Relaxed point defects in AgMg2GaTe4 (I-42m)

Each is one defect in a periodic cell, named by the atoms that it adds and removes. Nearby atoms may have rearranged, and its site needn't be the most stable one. Unless it was free, the lattice is the bulk crystal's, which may come from another functional.

One Te vacancy (Ag6Ga6Mg12Te23, charge +2), relaxed in r2SCAN+rVV10:
47
Lattice="3.2016 -9.6048 -6.1992 3.2016 9.6048 -6.1992 9.6048 -3.2016 6.1992" pbc="T T T"
Mg 6.46 -3.243 -9.308
Te 7.962 -4.929 -7.762
Te 4.83 -1.573 -7.769
Te 11.23 -1.588 -7.674
Te 4.838 4.835 -7.689
Ga 6.41 -6.405 -6.272
Ag 9.586 -3.327 -6.214
Ag 3.187 -3.235 -6.143
Ga 5.979 -0.417 -5.819
Te 14.321 -1.559 -4.752
Te 4.841 7.916 -4.767
Te 7.979 -7.796 -4.697
Te 11.327 -4.851 -4.69
Te 5.031 -4.792 -4.721
Te 7.982 -1.551 -4.727
Te 11.283 1.466 -4.708
Te 4.818 1.556 -4.707
Te 7.87 4.866 -4.719
Mg 6.861 -9.944 -3.57
Mg 2.87 -5.917 -3.607
Mg 9.705 -6.37 -3.068
Mg 12.764 -3.127 -3.083
Mg 3.145 0.016 -3.056
Mg 9.571 0.05 -3.06
Mg 6.468 3.131 -3.082
Mg 12.782 3.198 -3.106
Mg 9.589 6.351 -3.092
Mg 6.46 -3.154 -3.001
Te 11.15 -8.095 -1.483
Te 8.17 -4.689 -1.52
Te 4.725 -1.639 -1.486
Te 11.099 -1.64 -1.498
Te 1.636 1.692 -1.486
Te 11.124 4.704 -1.51
Te 8.07 1.651 -1.428
Ga 9.59 -9.63 -0.065
Ga 3.19 -3.211 -0.07
Ga 9.627 -3.167 0.035
Ag 12.709 0.018 -0.008
Ga 9.625 3.203 0.015
Ag 6.374 -0.001 0.079
Ag 6.789 -6.026 0.392
Te 11.138 -4.73 1.517
Te 8.051 -1.698 1.53
Te 11.133 1.69 1.53
Mg 9.59 -0.003 3.076
Ag 9.582 -3.213 6.133

One Te vacancy (Ag6Ga6Mg12Te23, charge -2), loosely relaxed in r2SCAN+rVV10:
47
Lattice="3.2016 -9.6048 -6.1992 3.2016 9.6048 -6.1992 9.6048 -3.2016 6.1992" pbc="T T T"
Ag 6.373 -0.058 -12.177
Mg 6.342 -3.089 -9.294
Mg 7.013 2.941 -8.808
Te 11.288 -1.47 -7.765
Te 7.899 -4.796 -7.703
Te 4.865 -1.489 -7.658
Te 5.003 4.793 -7.738
Ag 9.073 2.466 -7.024
Ga 6.565 0.546 -6.484
Ga 6.403 -6.354 -6.186
Ag 3.228 -3.215 -6.223
Ag 9.56 -3.059 -6.192
Ga 12.874 -0.059 -6.155
Ag 3.258 3.227 -6.173
Ga 6.4 6.399 -6.132
Te 11.154 1.529 -4.896
Te 7.973 4.66 -4.88
Te 8.001 -7.923 -4.787
Te 11.255 -4.821 -4.753
Te 7.846 -1.41 -4.757
Te 4.845 -4.914 -4.635
Te 4.734 1.526 -4.559
Te 14.457 -1.427 -4.485
Te 5.034 8.025 -4.498
Mg 6.485 -3.192 -3.151
Mg 9.615 -0.071 -3.174
Mg 12.775 3.063 -3.159
Mg 9.541 6.295 -3.179
Mg 9.58 -6.347 -3.113
Mg 12.852 -3.237 -3.099
Mg 6.305 3.219 -3.118
Mg 3.11 -0.002 -3.014
Mg 6.394 -9.038 -2.762
Te 8.095 1.685 -1.57
Te 11.125 -8.079 -1.519
Te 4.716 -1.716 -1.509
Te 11.161 -1.665 -1.505
Te 11.182 4.719 -1.497
Te 7.984 -4.822 -1.418
Te 1.594 1.673 -1.401
Ga 9.601 -3.242 -0.055
Ag 6.458 -0.048 -0.081
Ga 9.582 3.209 -0.022
Te 11.103 -4.77 1.524
Te 8.076 -1.715 1.506
Te 11.131 1.701 1.479
Mg 9.615 -0.006 3.092

One Te vacancy (Ag6Ga6Mg12Te23, charge +1, atomic moments summing to 0.6 μB), relaxed in r2SCAN+rVV10:
47
Lattice="3.2016 -9.6048 -6.1992 3.2016 9.6048 -6.1992 9.6048 -3.2016 6.1992" pbc="T T T"
Mg 6.419 -3.268 -9.328
Te 4.981 -1.439 -7.897
Te 7.97 -4.93 -7.796
Te 11.243 -1.548 -7.704
Te 4.881 4.812 -7.729
Ga 6.419 -6.358 -6.267
Ag 9.58 -3.31 -6.249
Ag 3.367 -3.002 -6.166
Ga 5.455 -0.952 -5.336
Te 14.279 -1.555 -4.761
Te 8.014 -1.521 -4.816
Te 4.815 1.569 -4.774
Te 4.84 7.871 -4.805
Te 7.98 -7.757 -4.668
Te 11.302 -4.854 -4.737
Te 5.068 -4.742 -4.706
Te 11.293 1.449 -4.675
Te 7.862 4.871 -4.7
Mg 6.899 -9.991 -3.673
Mg 2.899 -5.93 -3.668
Mg 12.746 -3.176 -3.081
Mg 9.529 -0.018 -3.09
Mg 3.197 0.142 -3.061
Mg 6.416 3.07 -3.132
Mg 9.591 6.349 -3.081
Mg 9.733 -6.344 -3.035
Mg 6.595 -3.072 -3.037
Te 8.155 -4.703 -1.468
Te 11.09 -1.659 -1.508
Te 4.744 -1.628 -1.515
Te 8.046 1.62 -1.455
Te 11.114 4.675 -1.515
Te 11.224 -8.003 -1.405
Te 1.619 1.704 -1.428
Ga 9.605 -9.586 -0.09
Ga 3.219 -3.217 -0.108
Ag 12.722 0.012 -0.05
Ga 9.59 3.169 0.003
Ag 12.746 6.374 -0.038
Ga 9.632 -3.162 0.056
Ag 6.337 0.004 0.117
Ag 6.776 -6.051 0.448
Te 11.119 1.651 1.486
Te 11.157 -4.68 1.561
Te 8.055 -1.68 1.559
Mg 9.608 -6.413 3.09
Mg 9.591 0.028 3.121

One Te vacancy (Ag6Ga6Mg12Te23, charge -1, atomic moments summing to 0.5 μB), loosely relaxed in r2SCAN+rVV10:
47
Lattice="3.2016 -9.6048 -6.1992 3.2016 9.6048 -6.1992 9.6048 -3.2016 6.1992" pbc="T T T"
Ag 6.399 0.004 -12.316
Mg 6.406 -3.118 -9.255
Mg 9.443 0.368 -9.054
Mg 6.765 3.038 -9.061
Te 11.266 -1.459 -7.787
Te 4.929 4.847 -7.789
Te 7.969 -4.811 -7.671
Te 5.04 -1.371 -7.615
Ag 8.492 2.097 -6.956
Ga 6.441 -6.366 -6.186
Ag 3.29 -3.111 -6.223
Ag 9.665 -3.11 -6.17
Ga 6.72 0.311 -6.208
Ag 3.275 3.25 -6.184
Ga 6.385 6.401 -6.19
Te 11.081 1.555 -4.94
Te 7.959 4.665 -4.947
Te 7.943 -7.919 -4.674
Te 4.882 -4.872 -4.679
Te 11.324 -4.83 -4.68
Te 7.955 -1.533 -4.623
Te 14.409 -1.438 -4.59
Te 4.863 1.544 -4.637
Te 4.961 8.008 -4.589
Mg 12.711 3.113 -3.222
Mg 9.513 6.307 -3.222
Mg 9.6 -6.334 -3.073
Mg 6.459 -3.235 -3.054
Mg 12.897 -3.197 -3.051
Mg 3.184 0.005 -3.089
Mg 9.667 -0.016 -3.102
Mg 6.393 3.242 -3.106
Te 11.172 -8.037 -1.494
Te 4.725 -1.675 -1.498
Te 11.182 -1.668 -1.465
Te 1.674 1.694 -1.468
Te 8.102 1.691 -1.506
Te 11.15 4.746 -1.527
Te 8.005 -4.822 -1.389
Ga 9.626 -9.596 0
Ga 9.59 -3.227 -0.042
Ag 6.414 0.005 -0.005
Ga 9.625 3.222 0.006
Te 11.115 -4.743 1.506
Te 8.075 -1.696 1.507
Te 11.171 1.711 1.518
Mg 9.613 0.007 3.095

One Te vacancy (Ag6Ga6Mg12Te23, charge -3, atomic moments summing to 0.6 μB), loosely relaxed in r2SCAN+rVV10:
47
Lattice="3.2016 -9.6048 -6.1992 3.2016 9.6048 -6.1992 9.6048 -3.2016 6.1992" pbc="T T T"
Ag 6.376 -0.005 -12.305
Mg 6.389 -3.012 -9.248
Mg 6.984 2.906 -9.016
Te 11.186 -1.47 -7.897
Te 4.976 4.794 -7.875
Te 7.958 -4.778 -7.72
Te 5.011 -1.387 -7.532
Ag 8.657 2.192 -6.924
Ga 6.44 -6.342 -6.226
Ag 9.642 -3.079 -6.195
Ga 12.76 -0.062 -6.157
Ga 6.812 0.434 -6.154
Ag 3.315 3.301 -6.203
Ga 6.346 6.351 -6.14
Te 8.003 4.573 -4.956
Te 10.966 1.594 -4.937
Te 7.972 -7.898 -4.751
Te 4.871 -4.878 -4.714
Te 11.333 -4.775 -4.686
Te 4.763 1.559 -4.561
Te 4.962 8.094 -4.575
Te 7.944 -1.611 -4.544
Te 14.512 -1.439 -4.531
Mg 12.686 3.062 -3.229
Mg 9.477 6.293 -3.247
Mg 9.603 -6.325 -3.105
Mg 9.64 -0.036 -3.103
Mg 6.375 3.223 -3.118
Mg 6.46 -3.313 -3.023
Mg 12.979 -3.192 -3.028
Mg 3.153 -0.017 -3.047
Mg 6.189 -9.052 -2.846
Te 11.122 -8.057 -1.535
Te 4.715 -1.723 -1.503
Te 11.215 -1.647 -1.47
Te 1.632 1.705 -1.473
Te 8.096 1.695 -1.484
Te 11.142 4.748 -1.54
Te 8.007 -4.893 -1.34
Ag 12.837 -6.364 -0.078
Ga 9.61 -3.239 -0.073
Ag 6.411 -0.042 -0.035
Ga 9.617 3.246 0.016
Te 11.1 -4.769 1.521
Te 8.084 -1.709 1.501
Te 11.194 1.746 1.509
Mg 9.606 0.041 3.074

One Mg vacancy (Ag6Ga6Mg11Te24, charge -2), relaxed in r2SCAN+rVV10:
47
Lattice="3.2016 -9.6048 -6.1992 3.2016 9.6048 -6.1992 9.6048 -3.2016 6.1992" pbc="T T T"
Mg 6.407 -3.162 -9.301
Mg 9.548 0.083 -9.22
Te 7.722 1.617 -7.868
Te 5.064 4.791 -7.878
Te 7.924 -4.876 -7.706
Te 4.854 -1.559 -7.657
Te 11.281 -1.513 -7.713
Ga 6.483 0.03 -6.266
Ag 9.493 3.084 -6.327
Ag 3.321 3.303 -6.331
Ga 6.296 6.381 -6.261
Ag 9.61 -3.194 -6.207
Ga 6.347 -6.333 -6.136
Ag 3.315 -3.32 -6.084
Ag 15.891 -3.078 -6.07
Ga 12.854 -0.075 -6.124
Te 7.936 -7.928 -4.701
Te 11.304 -4.867 -4.676
Te 7.918 -1.543 -4.679
Te 4.876 1.514 -4.726
Te 11.254 1.548 -4.735
Te 7.913 4.881 -4.743
Te 4.874 7.975 -4.698
Te 4.767 -5.091 -4.528
Te 14.434 -1.317 -4.512
Mg 6.311 -3.271 -3.186
Mg 12.916 -3.148 -3.152
Mg 9.605 -6.414 -3.08
Mg 3.202 0.001 -3.109
Mg 9.634 -0.015 -3.113
Mg 6.392 3.207 -3.132
Mg 9.579 6.387 -3.119
Mg 12.84 3.124 -3.029
Te 11.136 -8.083 -1.476
Te 8.044 -4.729 -1.509
Te 4.727 -1.684 -1.507
Te 11.166 -1.686 -1.499
Te 1.677 1.665 -1.483
Te 8.088 1.68 -1.513
Te 11.156 4.759 -1.483
Ga 9.62 -3.228 -0.015
Ag 6.395 -0.005 -0.009
Ga 9.622 3.213 0
Te 11.127 -4.767 1.504
Te 8.094 -1.681 1.5
Te 11.169 1.66 1.473
Mg 9.622 0.007 3.119

One Mg vacancy (Ag6Ga6Mg11Te24, charge -1, atomic moments summing to 0.6 μB), relaxed in r2SCAN+rVV10:
47
Lattice="3.2016 -9.6048 -6.1992 3.2016 9.6048 -6.1992 9.6048 -3.2016 6.1992" pbc="T T T"
Mg 6.412 -3.174 -9.305
Mg 9.551 0.067 -9.27
Te 5.034 4.767 -7.857
Te 7.787 1.636 -7.804
Te 7.925 -4.869 -7.699
Te 4.85 -1.568 -7.659
Te 11.264 -1.522 -7.72
Ga 6.429 0.041 -6.258
Ag 9.537 3.132 -6.277
Ag 3.303 3.29 -6.302
Ga 6.323 6.368 -6.268
Ga 6.348 -6.331 -6.153
Ag 9.612 -3.198 -6.197
Ga 12.855 -0.084 -6.168
Ag 3.31 -3.325 -6.076
Ag 15.892 -3.075 -6.07
Te 7.932 -7.919 -4.706
Te 11.305 -4.872 -4.686
Te 7.91 -1.531 -4.706
Te 4.858 1.524 -4.708
Te 11.262 1.522 -4.739
Te 7.916 4.883 -4.724
Te 4.861 7.961 -4.72
Te 4.767 -5.11 -4.512
Te 14.423 -1.309 -4.508
Mg 6.314 -3.26 -3.192
Mg 12.9 -3.157 -3.16
Mg 9.615 -6.414 -3.085
Mg 3.19 -0.004 -3.094
Mg 9.615 -0.021 -3.111
Mg 12.833 3.139 -3.058
Mg 6.39 3.208 -3.121
Te 11.152 -8.085 -1.475
Te 8.055 -4.725 -1.514
Te 4.73 -1.683 -1.505
Te 11.168 -1.682 -1.507
Te 1.666 1.669 -1.474
Te 8.083 1.677 -1.513
Te 11.162 4.766 -1.476
Ga 9.624 -3.214 -0.021
Ag 6.4 -0.004 -0.005
Ga 9.621 3.209 -0.01
Te 11.133 -4.766 1.501
Te 8.097 -1.677 1.497
Te 11.169 1.666 1.468
Mg 6.391 -3.21 3.078
Mg 9.629 0.005 3.106

One Ga vacancy (Ag6Ga5Mg12Te24, charge -3), relaxed in r2SCAN+rVV10:
47
Lattice="3.2016 -9.6048 -6.1992 3.2016 9.6048 -6.1992 9.6048 -3.2016 6.1992" pbc="T T T"
Ag 6.373 -0.013 -12.311
Mg 6.262 -3.129 -9.238
Te 7.912 -4.828 -7.703
Te 11.253 -1.524 -7.718
Te 4.895 4.854 -7.705
Te 4.981 -1.421 -7.636
Te 7.841 1.432 -7.642
Ag 9.524 3.123 -6.319
Ga 6.386 -6.342 -6.198
Ga 12.782 -0.03 -6.174
Ag 9.517 -3.117 -6.075
Ag 3.308 3.142 -6.056
Te 7.955 -7.926 -4.755
Te 11.263 -4.876 -4.745
Te 4.869 -4.814 -4.705
Te 7.842 -1.433 -4.749
Te 4.965 1.425 -4.746
Te 11.251 1.508 -4.678
Te 7.912 4.853 -4.688
Te 4.896 7.916 -4.652
Te 14.312 -1.509 -4.63
Mg 6.552 -3.148 -3.16
Mg 9.575 -0.188 -3.151
Mg 6.237 3.149 -3.161
Mg 9.6 -6.393 -3.115
Mg 3.266 0.145 -3.138
Mg 12.824 3.174 -3.105
Mg 9.578 6.4 -3.107
Mg 6.344 -9.456 -3.048
Mg 3.361 -6.453 -3.039
Mg 12.868 -3.352 -3.033
Te 4.72 -1.696 -1.55
Te 8.096 1.674 -1.599
Te 11.108 -8.085 -1.491
Te 8.088 -4.756 -1.456
Te 11.203 -1.689 -1.472
Te 1.632 1.676 -1.456
Te 11.133 4.721 -1.501
Ag 12.865 -6.319 -0.18
Ag 6.424 -0.007 -0.095
Ga 3.205 -3.191 -0.002
Ga 9.664 -3.22 -0.002
Ga 9.566 3.163 -0.023
Te 11.169 -4.733 1.535
Te 8.083 -1.681 1.489
Te 11.13 1.661 1.464
Mg 9.606 0.014 3.101

One Ga vacancy (Ag6Ga5Mg12Te24, charge -2, atomic moments summing to 0.6 μB), relaxed in r2SCAN+rVV10:
47
Lattice="3.2016 -9.6048 -6.1992 3.2016 9.6048 -6.1992 9.6048 -3.2016 6.1992" pbc="T T T"
Ag 6.377 -0.002 -12.309
Mg 6.268 -3.105 -9.246
Te 7.899 -4.833 -7.722
Te 11.253 -1.509 -7.714
Te 4.903 4.836 -7.695
Te 4.985 -1.418 -7.607
Te 7.858 1.416 -7.621
Ga 6.386 -6.354 -6.203
Ga 12.797 -0.028 -6.172
Ga 6.395 6.4 -6.179
Ag 9.511 -3.116 -6.146
Ag 3.304 3.12 -6.102
Te 7.955 -7.924 -4.763
Te 11.247 -4.863 -4.746
Te 4.855 -4.835 -4.711
Te 7.85 -1.397 -4.723
Te 4.983 1.38 -4.717
Te 11.268 1.535 -4.698
Te 7.932 4.843 -4.703
Te 4.896 7.924 -4.652
Te 14.311 -1.518 -4.623
Mg 6.461 -3.137 -3.158
Mg 6.353 -9.455 -3.062
Mg 9.592 -6.402 -3.117
Mg 9.612 -0.094 -3.125
Mg 3.23 0.09 -3.115
Mg 6.293 3.16 -3.149
Mg 12.83 3.177 -3.093
Mg 9.574 6.396 -3.101
Mg 3.351 -6.478 -3.034
Mg 12.875 -3.365 -3.037
Te 8.092 1.676 -1.566
Te 11.11 -8.085 -1.498
Te 8.077 -4.719 -1.504
Te 4.702 -1.693 -1.522
Te 11.197 -1.704 -1.483
Te 1.632 1.677 -1.465
Te 11.14 4.729 -1.494
Ag 12.862 -6.333 -0.172
Ag 6.355 -6.469 -0.147
Ag 6.423 -0.016 -0.08
Ga 9.641 -3.216 0
Ga 9.581 3.178 -0.022
Te 11.158 -4.745 1.515
Te 8.074 -1.685 1.492
Te 11.145 1.656 1.472
Mg 9.6 0.008 3.097

One interstitial Te atom (Ag6Ga6Mg12Te25, charge -2), loosely relaxed in r2SCAN+rVV10:
49
Lattice="3.2016 -9.6048 -6.1992 3.2016 9.6048 -6.1992 9.6048 -3.2016 6.1992" pbc="T T T"
Mg 6.355 -3.17 -9.473
Mg 6.457 3.195 -9.205
Te 7.802 -4.77 -7.781
Te 4.951 -1.468 -7.777
Te 8.06 1.501 -7.663
Te 4.877 4.868 -7.607
Te 11.098 -1.742 -7.133
Ga 5.972 -6.131 -6.4
Ag 3.361 -3.033 -6.222
Ga 6.442 0.033 -6.197
Ga 12.843 0.01 -6.11
Ga 6.418 6.431 -6.128
Ag 9.341 -3.479 -5.832
Te 7.389 -7.715 -5.082
Te 14.451 -1.531 -4.657
Te 4.871 1.554 -4.706
Te 4.914 8.026 -4.692
Te 11.217 -5.124 -4.589
Te 4.756 -4.698 -4.574
Te 7.821 -1.512 -4.559
Te 11.308 1.555 -4.574
Te 7.98 4.941 -4.622
Te 9.424 -9.783 -3.646
Mg 9.497 -6.967 -3.291
Mg 12.841 -3.277 -3.273
Mg 9.647 -0.064 -3.065
Mg 6.352 3.276 -3.096
Mg 6.672 -9.679 -3.025
Mg 3.188 0.119 -3.006
Mg 6.471 -3.293 -2.927
Te 1.403 1.855 -1.788
Te 8.241 -5.037 -1.699
Te 11.255 -1.802 -1.615
Te 8.08 1.699 -1.584
Te 4.703 -1.689 -1.502
Te 11.094 4.821 -1.523
Te 11.266 -7.962 -1.25
Ga 9.888 -3.595 -0.199
Ag 6.366 0.099 -0.174
Ag 0.085 0.067 -0.097
Ga 9.596 3.224 -0.055
Ag 12.721 -0.025 -0.006
Ag 6.477 -6.341 0.052
Te 8.284 -2.15 1.054
Te 10.998 1.615 1.474
Te 11.326 -4.807 1.616
Mg 9.081 -0.051 2.829
Mg 6.375 -2.917 3.146
Mg 9.643 -6.352 3.176

One interstitial Te atom (Ag6Ga6Mg12Te25, charge -1, atomic moments summing to 0.6 μB), loosely relaxed in r2SCAN+rVV10:
49
Lattice="3.2016 -9.6048 -6.1992 3.2016 9.6048 -6.1992 9.6048 -3.2016 6.1992" pbc="T T T"
Mg 6.336 -3.152 -9.497
Mg 9.717 -0.096 -9.213
Te 7.865 -4.751 -7.861
Te 4.925 -1.506 -7.758
Te 8.043 1.519 -7.65
Te 4.897 4.881 -7.649
Te 11.134 -1.734 -7.077
Ga 6.124 -6.165 -6.484
Ga 6.424 0.017 -6.219
Ag 3.346 -3.049 -6.123
Ga 12.864 0.02 -6.027
Ag 9.322 -3.518 -5.829
Te 7.501 -7.74 -5.056
Te 4.875 1.551 -4.739
Te 7.982 4.922 -4.671
Te 4.889 8.019 -4.745
Te 11.214 -5.12 -4.592
Te 4.841 -4.789 -4.647
Te 7.846 -1.504 -4.604
Te 14.47 -1.543 -4.635
Te 11.304 1.584 -4.575
Te 9.231 -9.919 -3.481
Mg 12.848 -3.291 -3.258
Mg 9.504 -6.926 -3.208
Mg 9.628 -0.027 -3.08
Mg 3.199 0.088 -3.072
Mg 6.39 3.239 -3.14
Mg 3.28 -6.399 -3.027
Mg 6.453 -3.276 -3.006
Te 1.473 1.832 -1.777
Te 8.223 -4.951 -1.687
Te 11.269 -1.742 -1.648
Te 4.715 -1.683 -1.532
Te 8.045 1.671 -1.546
Te 11.097 4.796 -1.502
Te 11.258 -7.974 -1.23
Ga 9.844 -3.447 -0.244
Ag 0.073 0.094 -0.121
Ga 9.582 3.203 -0.052
Ag 6.504 -6.339 0.026
Ga 3.225 -3.17 0.036
Ag 6.346 0.05 -0.033
Ag 12.746 0.009 -0.011
Te 8.244 -2.026 1.112
Te 10.997 1.61 1.473
Te 11.231 -4.743 1.561
Mg 9.131 -0.027 2.914
Mg 9.643 -6.336 3.169
Mg 6.359 -3.043 3.155

One interstitial Ag atom (Ag7Ga6Mg12Te24, charge +1), relaxed in r2SCAN+rVV10:
49
Lattice="3.2016 -9.6048 -6.1992 3.2016 9.6048 -6.1992 9.6048 -3.2016 6.1992" pbc="T T T"
Mg 6.401 -3.184 -9.344
Mg 9.556 0.014 -9.291
Te 7.927 -4.877 -7.768
Te 4.899 -1.512 -7.736
Te 7.929 1.546 -7.685
Te 4.886 4.883 -7.7
Te 11.25 -1.555 -7.642
Ga 6.335 -6.336 -6.314
Ga 6.397 0.012 -6.212
Ag 3.212 3.218 -6.198
Ag 9.592 3.211 -6.189
Ag 3.202 9.586 -6.2
Ag 9.507 -3.295 -6.128
Ag 3.288 -3.108 -6.149
Ga 12.798 0.005 -6.107
Te 7.846 -7.84 -4.696
Te 4.87 -4.875 -4.711
Te 11.295 -4.871 -4.709
Te 7.934 -1.507 -4.717
Te 14.361 -1.534 -4.697
Te 4.871 1.525 -4.715
Te 11.256 1.547 -4.674
Te 7.93 4.882 -4.693
Te 4.895 7.934 -4.714
Ag 9.603 -9.617 -3.25
Mg 3.205 -6.396 -3.089
Mg 9.601 -6.351 -3.112
Mg 6.4 -3.175 -3.125
Mg 12.818 -3.196 -3.112
Mg 3.226 -0.014 -3.117
Mg 9.582 0.008 -3.085
Mg 6.419 3.171 -3.121
Mg 12.81 3.201 -3.085
Mg 9.62 6.358 -3.094
Te 8.046 -4.732 -1.515
Te 4.753 -1.66 -1.485
Te 11.162 -1.65 -1.526
Te 1.662 1.638 -1.521
Te 8.041 1.648 -1.469
Te 11.135 4.714 -1.486
Te 11.149 -8.047 -1.448
Ga 9.682 -3.26 -0.115
Ga 3.217 -3.199 -0.009
Ga 9.592 3.187 -0.015
Ag 6.383 -0.001 0.096
Te 11.126 -4.737 1.493
Te 8.159 -1.757 1.495
Te 11.124 1.678 1.487
Mg 9.641 -0.001 3.091

Te in place of one Ag atom (Ag5Ga6Mg12Te25, charge +1), loosely relaxed in r2SCAN+rVV10:
48
Lattice="3.2016 -9.6048 -6.1992 3.2016 9.6048 -6.1992 9.6048 -3.2016 6.1992" pbc="T T T"
Mg 6.283 -3.259 -9.338
Te 8.018 -4.769 -7.775
Te 4.854 -1.515 -7.758
Te 11.278 -1.467 -7.811
Te 4.869 4.805 -7.752
Te 7.889 1.514 -7.68
Ag 3.209 -3.132 -6.194
Ag 9.685 -3.107 -6.247
Ga 6.367 -0.024 -6.203
Ga 6.597 -6.208 -6.147
Te 3.781 -9.036 -5.669
Te 11.228 -4.911 -4.775
Te 7.962 -7.906 -4.715
Te 4.894 -4.827 -4.731
Te 7.915 -1.558 -4.748
Te 4.809 1.477 -4.707
Te 11.207 1.53 -4.689
Te 7.945 4.785 -4.69
Te 14.107 -1.327 -4.62
Te 5.065 7.706 -4.626
Mg 6.355 -9.512 -3.145
Mg 3.273 -6.414 -3.147
Mg 9.614 -6.378 -3.097
Mg 12.708 -3.279 -3.131
Mg 6.427 -3.195 -3.098
Mg 3.21 -0.142 -3.143
Mg 9.56 -0.057 -3.113
Mg 6.375 3.122 -3.12
Mg 12.715 3.186 -3.04
Mg 9.606 6.28 -3.032
Te 1.902 1.885 -1.577
Te 11.149 -8.028 -1.483
Te 8.061 -4.746 -1.502
Te 4.74 -1.712 -1.478
Te 11.102 -1.715 -1.504
Te 7.995 1.566 -1.508
Te 11.098 4.665 -1.386
Ga 9.478 -9.491 -0.116
Ga 3.283 -3.381 -0.106
Ga 9.529 3.114 -0.063
Ag 6.4 -6.424 -0.027
Ga 9.583 -3.229 0.007
Ag 12.788 -0.03 -0.036
Ag 6.395 -0.072 0.064
Te 11.064 -4.786 1.525
Te 8.033 -1.771 1.543
Te 11.065 1.591 1.471
Mg 9.476 -0.004 3.06

Te in place of one Ag atom (Ag5Ga6Mg12Te25, charge +2, atomic moments summing to 0.6 μB), relaxed in r2SCAN+rVV10:
48
Lattice="3.2016 -9.6048 -6.1992 3.2016 9.6048 -6.1992 9.6048 -3.2016 6.1992" pbc="T T T"
Mg 6.323 -3.258 -9.278
Te 7.968 -4.858 -7.731
Te 4.87 -1.513 -7.742
Te 11.251 -1.512 -7.744
Te 7.893 1.515 -7.723
Te 4.864 4.821 -7.702
Ag 9.604 -3.159 -6.225
Ag 3.211 -3.149 -6.22
Ga 6.383 -0.01 -6.208
Ga 6.529 -6.279 -6.093
Te 3.528 -9.263 -5.869
Te 7.957 -7.948 -4.707
Te 11.23 -4.877 -4.738
Te 4.86 -4.845 -4.717
Te 7.917 -1.536 -4.736
Te 4.847 1.496 -4.701
Te 11.205 1.566 -4.681
Te 7.967 4.799 -4.67
Te 5.063 7.697 -4.653
Te 14.088 -1.326 -4.647
Mg 3.246 -0.138 -3.164
Mg 6.394 -9.563 -3.103
Mg 3.226 -6.386 -3.109
Mg 9.594 -6.381 -3.101
Mg 12.721 -3.263 -3.084
Mg 6.431 -3.203 -3.117
Mg 9.582 -0.049 -3.114
Mg 6.391 3.136 -3.103
Mg 12.824 3.179 -3.096
Mg 9.602 6.389 -3.081
Te 1.839 1.823 -1.582
Te 11.128 -8.027 -1.492
Te 8.063 -4.738 -1.506
Te 4.773 -1.696 -1.49
Te 11.115 -1.686 -1.499
Te 8.083 1.641 -1.507
Te 11.1 4.662 -1.442
Ga 9.445 -9.456 -0.12
Ag 6.383 -6.416 -0.06
Ga 3.338 -3.369 -0.109
Ga 9.591 -3.214 -0.017
Ag 6.435 -0.019 0.008
Ag 12.796 -0.043 -0.01
Ga 9.547 3.131 0.066
Te 11.097 -4.756 1.489
Te 8.054 -1.727 1.505
Te 11.116 1.605 1.506
Mg 9.472 0.019 3.056

Ag in place of one Te atom (Ag7Ga6Mg12Te23, charge +1), loosely relaxed in r2SCAN+rVV10:
48
Lattice="3.2016 -9.6048 -6.1992 3.2016 9.6048 -6.1992 9.6048 -3.2016 6.1992" pbc="T T T"
Ag 6.424 0.003 -12.091
Mg 6.337 -3.299 -9.275
Mg 9.509 0.096 -9.171
Mg 6.513 3.079 -9.165
Ag 6.701 0.278 -9.026
Te 7.907 -4.947 -7.699
Te 4.757 -1.663 -7.662
Te 11.222 -1.507 -7.678
Te 4.959 4.864 -7.704
Ga 6.465 0.082 -6.494
Ga 6.385 -6.456 -6.188
Ag 9.561 -3.236 -6.214
Ag 3.227 3.238 -6.209
Te 7.918 -1.43 -4.868
Te 4.957 1.531 -4.851
Te 11.248 -4.907 -4.75
Te 11.292 1.548 -4.681
Te 7.938 4.902 -4.683
Te 7.88 -7.957 -4.625
Te 4.888 -4.958 -4.614
Te 14.264 -1.484 -4.573
Te 4.93 7.853 -4.564
Mg 6.386 -3.079 -3.21
Mg 3.237 0.069 -3.174
Mg 9.611 -6.414 -3.112
Mg 12.722 -3.284 -3.081
Mg 9.556 0 -3.138
Mg 6.391 3.169 -3.135
Te 8.135 -4.585 -1.632
Te 11.135 -8.098 -1.507
Te 4.76 -1.583 -1.521
Te 11.149 -1.615 -1.531
Te 8.073 1.683 -1.516
Te 1.647 1.592 -1.442
Te 11.198 4.775 -1.422
Ga 3.29 -3.18 -0.068
Ga 9.569 -9.569 -0.039
Ga 9.633 -3.125 -0.024
Ag 6.417 0.053 0.045
Ga 9.62 3.197 -0.021
Ag 12.715 -6.552 0.173
Ag 6.823 -5.972 0.3
Te 11.127 -4.685 1.488
Te 8.071 -1.666 1.503
Te 11.108 1.628 1.476
Mg 9.648 -6.368 3.129
Mg 6.432 -3.181 3.145
Mg 9.631 -0.05 3.123
